Relaxed structures from a DFT study of Zn on Sn's site in free-standing monolayer 1T-SnS2

They can include metastable forms and reference structures, such as a clean host or a free molecule. Learned potentials proposed many of the starting structures, and made any amorphous part.

A slab (S72Sn35Zn), relaxed in HSE06:
108
Lattice="21.9573 0 0 -10.9787 19.0156 0 0 0 19" pbc="T T F"
S 12.813 13.585 7.649
S 19.989 1.127 7.723
S -0.034 4.257 7.734
S -1.861 7.403 7.728
S 1.82 7.421 7.729
S -3.677 10.548 7.732
S 14.629 10.513 7.745
S -0.003 10.581 7.731
S 16.417 1.053 7.822
S 3.649 4.239 7.794
S 14.595 4.207 7.818
S 18.251 4.238 7.784
S 5.494 7.406 7.784
S 9.129 7.373 7.813
S 12.776 7.36 7.795
S 16.434 7.373 7.766
S 10.955 10.534 7.776
S 3.666 10.59 7.757
S 7.326 10.583 7.79
S -5.489 13.717 7.756
S -1.825 13.746 7.771
S 1.83 13.757 7.782
S 5.496 13.757 7.788
S 9.168 13.768 7.811
S 3.646 16.913 7.817
S 7.329 16.909 7.794
S 1.72 1.046 7.867
S 9.108 1.045 7.904
S 12.763 1.048 7.854
S 7.294 4.196 7.867
S 10.936 4.198 7.856
S -3.674 16.925 7.924
S -0.026 16.916 7.855
S -7.291 16.953 7.933
S 11.076 16.983 7.921
S 5.493 0.992 7.97
Sn 12.795 15.625 8.992
Zn 21.671 0.183 9.103
Sn 3.525 0.214 9.179
Sn 20.104 3.15 9.226
Sn 14.62 6.317 9.249
Sn 18.278 6.322 9.215
Sn -0.033 6.357 9.177
Sn 3.624 6.367 9.203
Sn -1.831 9.493 9.175
Sn 1.823 9.519 9.183
Sn 5.48 9.531 9.221
Sn 9.129 9.505 9.246
Sn 12.787 9.472 9.221
Sn 16.461 9.465 9.205
Sn -3.635 12.622 9.193
Sn 10.943 12.641 9.226
Sn 14.648 12.591 9.192
Sn 0.009 12.666 9.207
Sn 3.667 12.692 9.224
Sn 7.324 12.711 9.241
Sn 14.64 0.003 9.284
Sn 18.323 0.019 9.255
Sn 1.721 3.229 9.254
Sn 9.127 3.175 9.343
Sn 12.792 3.16 9.298
Sn 16.455 3.16 9.26
Sn 5.442 3.259 9.331
Sn 10.957 6.326 9.276
Sn 7.297 6.363 9.27
Sn -5.478 15.73 9.278
Sn -1.818 15.806 9.294
Sn 1.843 15.845 9.266
Sn 5.515 15.869 9.251
Sn 9.188 15.935 9.28
Sn 0.005 19.006 9.329
Sn 7.365 0.01 9.401
S -1.849 5.307 10.647
S -3.666 8.45 10.646
S -0.015 8.469 10.63
S -5.489 11.583 10.648
S -1.823 11.582 10.644
S 12.8 11.594 10.647
S -7.407 14.716 10.621
S -0.041 2.139 10.654
S 14.614 2.117 10.737
S 18.263 2.138 10.714
S 3.582 2.306 10.717
S 9.116 5.3 10.747
S 12.784 5.286 10.726
S 16.444 5.292 10.696
S 1.785 5.369 10.658
S 5.465 5.364 10.73
S 14.621 8.446 10.674
S 3.642 8.479 10.653
S 7.303 8.48 10.701
S 10.961 8.451 10.699
S 1.828 11.617 10.655
S 5.489 11.633 10.678
S 9.148 11.621 10.699
S -3.63 14.658 10.704
S 0.011 14.755 10.708
S 3.673 14.784 10.696
S 7.344 14.796 10.697
S 11.067 14.785 10.655
S 1.829 17.942 10.747
S 5.491 17.962 10.708
S 9.173 18.009 10.67
S 7.263 2.126 10.802
S 10.953 2.105 10.773
S -1.827 17.91 10.806
S -5.274 17.576 11.059
S -7.22 18.091 11.351

A slab (S72Sn35Zn, charge -1, net moment 1 μB), relaxed in HSE06:
108
Lattice="21.9573 0 0 -10.9787 19.0156 0 0 0 19" pbc="T T F"
S 2.171 0.981 7.876
S 19.773 1.184 7.862
S 0.003 4.196 7.949
S -10.291 18.608 7.889
S 3.692 4.175 8.016
S 18.219 4.277 8.027
S -1.849 7.391 8.006
S 1.83 7.376 7.995
S 5.499 7.379 8.028
S -3.661 10.555 8.042
S -0.002 10.554 8.035
S 3.652 10.556 8.043
S -5.453 13.734 8.041
S 12.786 13.678 8.008
S -7.118 16.958 8.043
S 16.36 1.036 8.083
S 5.598 1.05 8.118
S 9.192 1.058 8.127
S 12.786 1.058 8.129
S 7.355 4.222 8.085
S 10.984 4.228 8.119
S 14.608 4.23 8.103
S 9.156 7.399 8.077
S 12.797 7.406 8.091
S 16.434 7.413 8.065
S 7.31 10.571 8.056
S 10.957 10.587 8.075
S 14.631 10.567 8.055
S -1.812 13.727 8.07
S 1.828 13.723 8.076
S 5.48 13.726 8.109
S -3.577 16.905 8.102
S 0.026 16.905 8.109
S 3.647 16.892 8.096
S 9.115 13.836 8.166
S 7.37 16.809 8.163
Sn 1.799 3.113 9.442
Sn 20.103 3.079 9.366
Sn -0.021 6.284 9.418
Sn 3.646 6.296 9.447
Sn 18.331 0.038 9.451
Sn 5.518 3.161 9.524
Sn 16.471 3.162 9.521
Sn 7.324 6.336 9.511
Sn 14.637 6.347 9.543
Sn 18.283 6.319 9.488
Sn 10.982 6.351 9.55
Sn -1.835 9.477 9.475
Sn 1.815 9.467 9.47
Sn 5.469 9.476 9.486
Sn 9.152 9.516 9.518
Sn 12.803 9.534 9.522
Sn 16.458 9.511 9.507
Sn 7.286 12.63 9.546
Sn -7.332 12.709 9.463
Sn -3.659 12.66 9.497
Sn -0.006 12.651 9.509
Sn 3.638 12.651 9.524
Sn 10.996 12.727 9.516
Sn -5.44 15.841 9.522
Sn -1.804 15.835 9.547
Sn 1.824 15.835 9.543
Sn -9.076 16.005 9.452
Sn 7.381 0.002 9.578
Sn 11.001 0.006 9.585
Sn 14.635 0.015 9.573
Sn 9.167 3.176 9.576
Sn 12.815 3.177 9.58
Sn 5.434 15.855 9.555
Sn -7.208 18.994 9.628
Sn 8.938 15.736 9.877
Zn -10.864 18.928 10.145
S -0.006 2.126 10.848
S -1.824 5.225 10.861
S 1.821 5.249 10.872
S 5.484 5.297 10.939
S -3.657 8.436 10.938
S -0.005 8.401 10.902
S 3.642 8.409 10.915
S 7.305 8.455 10.949
S -5.499 11.626 10.937
S -1.831 11.586 10.945
S -7.316 14.789 10.912
S 7.352 2.135 11.022
S 10.992 2.127 11.037
S 14.641 2.134 11.021
S 18.289 2.121 10.958
S 3.686 2.157 10.958
S 9.147 5.31 10.998
S 12.805 5.308 11.009
S 16.46 5.289 10.977
S 10.975 8.474 10.982
S 14.629 8.472 10.977
S 1.816 11.575 10.952
S 5.454 11.565 10.97
S 9.139 11.626 10.967
S 12.811 11.644 10.96
S -3.64 14.76 10.976
S 0.005 14.757 10.988
S 3.624 14.761 10.996
S 10.925 14.796 11.008
S -5.376 17.942 11.035
S -1.778 17.946 11.028
S 1.852 17.943 11.019
S 9.139 17.937 10.955
S 5.519 17.962 10.97
S 7.138 14.682 11.138
S -8.936 17.976 11.114

A slab (S72Sn35Zn, charge +2), relaxed in rev-vdW-DF2:
108
Lattice="22.0974 0 0 -11.0487 19.1369 0 0 0 19" pbc="T T F"
S 20.138 0.966 7.855
S 12.84 1.066 7.939
S 16.419 1.055 7.865
S 14.726 4.262 7.926
S 16.586 7.422 7.941
S 5.606 1.081 8.02
S 9.222 1.081 7.976
S 18.476 4.142 7.968
S 0.036 4.222 8.002
S 3.752 4.298 8.006
S 7.395 4.276 7.991
S 11.053 4.274 7.955
S -1.826 7.41 7.957
S 1.857 7.433 7.97
S 5.553 7.465 7.975
S 9.222 7.473 7.967
S 12.892 7.472 7.951
S -3.687 10.63 7.962
S -0.007 10.615 7.964
S 3.679 10.626 7.978
S 7.366 10.648 7.977
S 11.05 10.691 7.979
S 14.721 10.67 7.978
S -5.543 13.847 8.03
S -1.859 13.813 7.974
S 1.823 13.803 7.976
S 5.503 13.803 8.026
S 9.17 13.878 8.036
S 7.315 16.919 8.03
S -3.686 17.019 7.992
S -0.023 17.01 7.965
S 3.631 16.99 7.971
S 2.017 1.131 8.104
S 12.871 13.983 8.118
S -7.403 17.013 8.11
S 10.143 18.536 8.672
Sn 14.601 0 9.435
Sn 12.877 3.21 9.43
Sn 16.545 3.21 9.403
Sn -3.664 6.367 9.43
Sn 11.062 6.398 9.445
Sn 14.733 6.389 9.424
Sn -1.842 9.549 9.445
Sn -5.506 9.553 9.441
Sn 7.04 19.124 9.351
Sn 7.424 0.028 9.492
Sn 11.022 0.011 9.458
Sn 3.825 0.059 9.545
Sn -1.766 3.203 9.542
Sn 5.584 3.229 9.512
Sn 9.231 3.216 9.472
Sn 1.94 3.265 9.508
Sn 0.025 6.378 9.458
Sn 3.722 6.408 9.475
Sn 7.394 6.401 9.473
Sn 1.83 9.548 9.454
Sn 5.512 9.549 9.469
Sn 9.217 9.573 9.46
Sn 12.899 9.576 9.453
Sn -7.325 12.732 9.516
Sn -3.671 12.74 9.474
Sn -0.026 12.732 9.454
Sn 3.622 12.715 9.482
Sn 7.289 12.67 9.509
Sn 11.058 12.763 9.491
Sn -1.842 15.94 9.46
Sn 1.769 15.923 9.457
Sn 5.366 15.898 9.5
Sn -5.446 15.959 9.522
Sn 8.9 15.734 9.684
Sn -8.972 15.92 9.8
Zn 0.763 0.408 9.984
S 9.272 18.134 10.591
S 18.398 2.005 10.855
S 11.076 2.141 10.942
S 14.737 2.123 10.9
S 12.915 5.33 10.92
S 16.592 5.294 10.902
S -3.68 8.479 10.924
S -0.009 8.489 10.942
S 11.067 8.538 10.939
S 14.746 8.509 10.922
S -1.846 11.667 10.949
S 10.978 15.012 10.947
S 1.806 18.062 10.948
S 3.766 2.18 11.036
S 7.423 2.155 10.984
S -1.853 5.318 10.958
S 1.88 5.368 10.972
S 5.57 5.362 10.978
S 9.247 5.35 10.951
S 3.683 8.518 10.959
S 7.386 8.541 10.953
S -5.501 11.658 10.966
S 1.805 11.667 10.958
S 5.478 11.663 10.986
S 9.202 11.735 10.964
S 12.89 11.723 10.972
S -3.649 14.866 10.981
S -0.027 14.862 10.953
S 3.594 14.855 10.982
S -5.432 18.08 11.009
S -1.816 18.067 10.963
S 5.443 18.052 10.954
S 0.033 2.263 11.062
S -7.235 14.805 11.132
S 7.177 14.805 11.123
S -9.034 18.035 11.145

A slab (S72Sn35Zn, charge +1, net moment 1 μB), relaxed in rev-vdW-DF2:
108
Lattice="22.0974 0 0 -11.0487 19.1369 0 0 0 19" pbc="T T F"
S 1.678 1.083 7.729
S 5.557 1.01 7.805
S 20.127 1.112 7.755
S -0.029 4.302 7.796
S 3.67 4.287 7.796
S 9.27 1.075 7.862
S 16.514 1.058 7.903
S 7.379 4.256 7.864
S 11.048 4.254 7.91
S 14.709 4.252 7.909
S 18.373 4.287 7.86
S 12.878 7.436 7.918
S 16.562 7.446 7.908
S -1.854 7.474 7.894
S 1.835 7.487 7.888
S 5.531 7.48 7.9
S 9.205 7.456 7.924
S 14.731 10.605 7.919
S 12.877 1.045 7.958
S -3.678 10.649 7.952
S -0.001 10.671 7.964
S 3.69 10.673 7.967
S 7.38 10.677 7.974
S 11.042 10.653 7.962
S -5.509 13.837 8.007
S 1.84 13.843 8.015
S 5.545 13.842 8.007
S 12.886 13.829 7.985
S -1.852 13.851 8.029
S 9.254 13.875 8.036
S -7.325 16.926 7.965
S -0.03 17.004 8.034
S 3.68 17.008 8
S 7.417 16.982 7.965
S -3.766 16.992 8.087
S 11.206 17.12 8.207
Sn 3.532 0.119 9.002
Zn 21.882 0.189 9.063
Sn 18.431 0.038 9.324
Sn 7.481 0.074 9.263
Sn 1.785 3.22 9.255
Sn 5.499 3.241 9.284
Sn 20.24 3.169 9.274
Sn -0.015 6.388 9.345
Sn 3.668 6.401 9.341
Sn 14.747 0.012 9.449
Sn 9.213 3.217 9.376
Sn 12.893 3.192 9.411
Sn 16.571 3.195 9.375
Sn 7.355 6.403 9.382
Sn 11.042 6.379 9.405
Sn 14.73 6.37 9.4
Sn 18.415 6.365 9.377
Sn 12.877 9.539 9.416
Sn 16.585 9.532 9.414
Sn -1.838 9.562 9.424
Sn 1.842 9.583 9.426
Sn 5.526 9.593 9.433
Sn 9.206 9.577 9.438
Sn 14.736 12.665 9.42
Sn 11.08 0.001 9.467
Sn -3.678 12.727 9.487
Sn 0.007 12.761 9.495
Sn 3.696 12.776 9.49
Sn 7.386 12.788 9.494
Sn 11.059 12.752 9.496
Sn -9.121 15.854 9.54
Sn 1.858 15.95 9.509
Sn 5.558 15.97 9.476
Sn 9.259 16.002 9.535
Sn -5.565 15.857 9.592
Sn -1.842 15.934 9.553
S 0.027 2.015 10.671
S 3.68 2.1 10.661
S 7.293 2.082 10.799
S 18.424 2.146 10.829
S -1.819 5.266 10.817
S 1.836 5.287 10.803
S 5.506 5.302 10.824
S 9.316 18.212 10.819
S 11.01 2.14 10.896
S 14.731 2.147 10.902
S 9.169 5.298 10.877
S 12.874 5.311 10.891
S 16.571 5.309 10.872
S -3.672 8.466 10.892
S 0.004 8.481 10.886
S 3.682 8.486 10.886
S 7.36 8.498 10.904
S 11.035 8.478 10.909
S 14.726 8.484 10.892
S -5.523 11.628 10.927
S 12.894 11.631 10.927
S -1.933 18.128 10.937
S 5.588 18.114 10.909
S -1.839 11.671 10.956
S 1.85 11.686 10.956
S 5.538 11.698 10.958
S 9.219 11.694 10.964
S -7.38 14.66 11.003
S -3.685 14.857 11.028
S 0.01 14.889 11.006
S 3.71 14.902 10.977
S 7.397 14.921 10.987
S 11.108 14.906 11.026
S 1.844 18.094 10.97
S -8.1 17.996 11.154
S -6.008 17.803 11.271

A slab (S72Sn35Zn), relaxed in rev-vdW-DF2:
108
Lattice="22.0974 0 0 -11.0487 19.1369 0 0 0 19" pbc="T T F"
S 1.981 0.678 7.834
S 20.03 1.143 7.812
S -1.844 7.422 7.842
S 1.834 7.399 7.837
S 5.508 7.404 7.833
S 9.205 7.466 7.839
S 12.881 7.479 7.845
S 11.043 10.708 7.841
S 16.518 1.049 7.902
S 9.214 1.054 7.919
S 12.87 1.067 7.897
S 3.648 4.111 7.886
S 0.017 4.17 7.858
S 7.366 4.233 7.876
S 11.043 4.26 7.872
S 14.713 4.266 7.872
S 18.371 4.287 7.865
S 16.549 7.482 7.856
S -3.673 10.634 7.869
S 0.004 10.617 7.862
S 3.676 10.624 7.856
S 7.359 10.656 7.852
S 14.72 10.708 7.857
S -5.473 13.848 7.921
S -1.824 13.82 7.909
S 1.846 13.812 7.89
S 5.525 13.838 7.922
S 12.877 14.013 7.908
S 0.019 17.008 7.91
S 3.688 17.005 7.894
S 5.542 1.013 7.988
S 9.185 13.973 7.992
S -7.172 17.016 7.993
S -3.626 17.001 7.964
S 7.444 16.966 8.003
S -10.491 18.334 8.12
Sn 20.228 3.101 9.31
Sn -0.02 6.321 9.318
Sn 3.657 6.322 9.317
Sn 7.367 6.379 9.323
Sn 11.048 6.404 9.328
Sn 14.724 6.403 9.339
Sn 18.399 6.365 9.339
Sn -1.838 9.534 9.339
Sn 1.832 9.527 9.332
Sn 5.502 9.536 9.322
Sn -5.528 9.584 9.343
Sn 9.212 9.596 9.32
Sn 12.885 9.614 9.317
Sn 11.063 12.838 9.33
Sn 7.424 -0.002 9.447
Sn 11.072 0.011 9.398
Sn 14.729 0.026 9.389
Sn 18.447 0.063 9.375
Sn 1.783 3.109 9.425
Sn 5.54 3.17 9.389
Sn 9.219 3.201 9.376
Sn 12.891 3.21 9.368
Sn 16.566 3.201 9.361
Sn -3.659 12.734 9.385
Sn 0.008 12.732 9.369
Sn 3.668 12.737 9.371
Sn 7.332 12.728 9.388
Sn -7.351 12.813 9.357
Sn -1.797 15.939 9.417
Sn 1.844 15.945 9.379
Sn 5.468 15.968 9.413
Sn -5.433 15.927 9.486
Sn -9.071 16.136 9.451
Sn -7.26 19.101 9.611
Sn 8.98 15.903 9.736
Zn 11.115 19.002 10.378
S -1.844 5.269 10.794
S 1.834 5.282 10.819
S 5.52 5.327 10.816
S 16.542 5.345 10.837
S 9.206 5.354 10.825
S 12.874 5.361 10.828
S -3.686 8.493 10.821
S 0.001 8.458 10.81
S 3.675 8.46 10.802
S 7.364 8.519 10.797
S 14.708 8.549 10.815
S 11.043 8.551 10.803
S 5.501 11.642 10.843
S -5.527 11.691 10.844
S -1.823 11.653 10.849
S 1.843 11.65 10.841
S 9.221 11.732 10.825
S 12.874 11.756 10.812
S 11.085 15.037 10.823
S -0.016 2.12 10.883
S 3.697 2.159 10.923
S 7.399 2.155 10.894
S 11.058 2.154 10.867
S 14.716 2.164 10.865
S 18.374 2.162 10.888
S -3.617 14.84 10.923
S -7.345 14.867 10.907
S 0.03 14.856 10.877
S 3.656 14.863 10.876
S -1.775 18.071 10.91
S 1.863 18.073 10.871
S 5.529 18.087 10.863
S 7.208 14.781 11.024
S 9.095 18.046 11.021
S -5.387 18.057 11.003
S -8.969 18.023 11.188

A slab (S72Sn35Zn, charge -1, net moment 1 μB), relaxed in rev-vdW-DF2:
108
Lattice="22.0974 0 0 -11.0487 19.1369 0 0 0 19" pbc="T T F"
S 1.857 1.073 7.94
S 5.555 1.066 7.967
S 9.226 1.062 8.005
S 12.909 1.057 8.033
S 14.746 4.242 8.034
S 18.419 4.23 8.029
S -0.023 4.258 7.97
S 3.701 4.278 7.967
S 7.381 4.262 7.996
S 11.062 4.253 8.018
S -1.847 7.441 8.009
S 1.84 7.449 7.995
S 12.897 7.446 8.022
S 16.578 7.437 8.02
S 5.533 7.458 8.005
S 9.215 7.453 8.017
S -3.685 10.63 8.017
S -0.004 10.632 8.014
S 3.681 10.636 8.02
S 11.047 10.649 8.033
S 14.729 10.638 8.02
S 7.369 10.651 8.032
S -5.528 13.817 8.009
S -1.843 13.818 8.014
S 1.839 13.82 8.027
S 5.518 13.826 8.044
S 12.873 13.837 8.029
S -7.373 16.989 7.97
S -3.677 17.006 7.994
S 0.003 17.007 8.02
S 3.684 17.003 8.045
S 16.61 1.041 8.073
S 20.294 1.009 8.089
S 9.207 13.864 8.072
S 7.353 17.003 8.072
S 11.02 17.07 8.089
Sn 3.616 0.025 9.399
Sn 1.83 3.119 9.399
Sn 7.346 0.007 9.471
Sn 11.049 0 9.502
Sn -1.809 3.134 9.5
Sn 5.513 3.183 9.456
Sn 9.207 3.188 9.488
Sn 12.9 3.185 9.51
Sn 16.596 3.168 9.53
Sn 0.007 6.348 9.473
Sn -3.67 6.357 9.501
Sn 3.679 6.359 9.472
Sn 7.365 6.379 9.487
Sn 11.052 6.381 9.5
Sn 14.74 6.373 9.505
Sn -5.525 9.569 9.501
Sn -1.84 9.558 9.497
Sn 1.84 9.557 9.493
Sn 5.524 9.568 9.501
Sn 9.209 9.58 9.509
Sn 12.889 9.579 9.505
Sn -7.379 12.781 9.5
Sn -3.691 12.764 9.496
Sn -0.004 12.756 9.503
Sn 3.684 12.758 9.515
Sn 7.369 12.778 9.531
Sn 11.042 12.789 9.529
Sn 1.842 15.948 9.515
Sn -9.239 16.004 9.501
Sn -5.548 15.969 9.472
Sn -1.852 15.952 9.493
Sn 5.535 15.954 9.545
Sn 3.702 19.13 9.531
Zn 11.044 19.134 9.508
Sn 9.219 16.016 9.601
Sn 7.431 19.113 9.601
S 0.029 2.068 10.913
S 3.696 2.134 10.929
S 1.841 5.271 10.929
S -9.243 18.128 10.914
S -5.563 18.096 10.929
S 7.364 2.134 10.958
S 11.045 2.13 10.983
S 14.726 2.131 11.008
S 18.421 2.148 11.031
S -1.825 5.3 10.973
S 5.53 5.311 10.958
S 9.21 5.317 10.975
S 12.891 5.319 10.988
S 16.577 5.32 10.993
S -3.681 8.498 10.981
S 0.001 8.488 10.969
S 3.679 8.486 10.97
S 7.368 8.501 10.982
S 11.052 8.505 10.988
S 14.734 8.507 10.985
S -5.53 11.7 10.981
S -1.849 11.691 10.98
S 1.834 11.684 10.985
S 5.516 11.679 10.997
S 9.209 11.688 11.007
S 12.895 11.696 10.992
S -7.371 14.907 10.972
S -3.698 14.894 10.968
S -0.014 14.883 10.985
S 3.668 14.875 11.006
S 7.348 14.86 11.035
S 11.071 14.879 11.031
S -1.861 18.08 10.97
S 1.823 18.074 10.998
S 5.495 18.07 11.035
S 9.193 18.065 11.06

A slab (S72Sn35Zn, charge -2), relaxed in rev-vdW-DF2:
108
Lattice="22.0974 0 0 -11.0487 19.1369 0 0 0 19" pbc="T T F"
S 1.845 1.062 8.006
S 5.525 1.054 8.017
S 9.21 1.053 8.013
S 12.891 1.052 8.02
S 16.573 1.051 8.029
S 20.251 1.06 8.013
S 11.05 4.248 8.004
S 14.736 4.248 8.01
S -0.001 4.269 7.983
S 3.677 4.256 8.014
S 7.363 4.25 8.005
S 18.42 4.254 8.017
S 9.205 7.447 8.006
S 12.893 7.446 8.006
S 16.578 7.448 8.012
S -1.838 7.455 8.01
S 1.838 7.457 8.011
S 5.519 7.45 8.012
S -3.677 10.637 8.024
S 0.001 10.639 8.03
S 3.678 10.639 8.029
S 7.36 10.638 8.025
S 11.048 10.641 8.022
S 14.737 10.637 8.021
S -5.514 13.817 8.022
S -1.836 13.818 8.033
S 1.839 13.819 8.038
S 5.514 13.82 8.033
S 9.201 13.825 8.041
S 12.894 13.824 8.036
S -7.354 16.998 7.997
S -3.674 16.998 8.017
S 0.002 17.001 8.03
S 3.677 16.999 8.03
S 7.351 16.998 8.008
S 11.046 17.004 8.025
Zn 0 -0.001 9.502
Sn 3.584 0 9.493
Sn 7.336 0 9.494
Sn 11.049 -0.001 9.503
Sn 14.761 -0.001 9.508
Sn 18.513 0 9.504
Sn -1.792 3.103 9.489
Sn 1.792 3.103 9.486
Sn 5.492 3.17 9.488
Sn 9.197 3.184 9.486
Sn 12.9 3.184 9.49
Sn 16.605 3.17 9.495
Sn 0 6.341 9.489
Sn -3.668 6.352 9.491
Sn 3.668 6.352 9.491
Sn 7.356 6.372 9.485
Sn 11.049 6.378 9.482
Sn 14.741 6.372 9.487
Sn -5.524 9.568 9.5
Sn -1.841 9.557 9.506
Sn 1.841 9.556 9.508
Sn 5.524 9.568 9.504
Sn 9.208 9.579 9.497
Sn 12.889 9.579 9.496
Sn -7.381 12.784 9.508
Sn -3.692 12.764 9.512
Sn 0 12.757 9.519
Sn 3.692 12.763 9.52
Sn 7.381 12.784 9.515
Sn 11.049 12.795 9.514
Sn -9.257 16.032 9.508
Sn -5.557 15.966 9.501
Sn -1.852 15.952 9.512
Sn 1.851 15.952 9.519
Sn 5.557 15.966 9.516
Sn 9.256 16.033 9.514
S 0.002 2.131 10.973
S 3.697 2.136 10.992
S 7.372 2.136 10.974
S 11.047 2.135 10.975
S 14.725 2.139 10.983
S 18.403 2.138 11
S -1.847 5.31 10.963
S 1.847 5.309 10.962
S 5.535 5.316 10.973
S 9.211 5.317 10.966
S 12.886 5.318 10.968
S 16.563 5.318 10.976
S -3.689 8.499 10.979
S -0.001 8.495 10.982
S 3.688 8.497 10.982
S 7.372 8.497 10.977
S 11.049 8.496 10.973
S 14.727 8.499 10.976
S -5.529 11.688 10.987
S -1.845 11.69 10.994
S 1.843 11.689 10.998
S 5.53 11.686 10.994
S 9.212 11.68 10.995
S 12.888 11.681 10.991
S -7.371 14.882 10.98
S -3.689 14.888 10.989
S -0.002 14.887 10.999
S 3.686 14.887 11
S 7.373 14.881 10.99
S 11.051 14.87 11.017
S -9.2 18.076 10.984
S -5.525 18.084 10.97
S -1.844 18.083 10.984
S 1.839 18.083 10.991
S 5.526 18.084 10.984
S 9.203 18.075 10.992
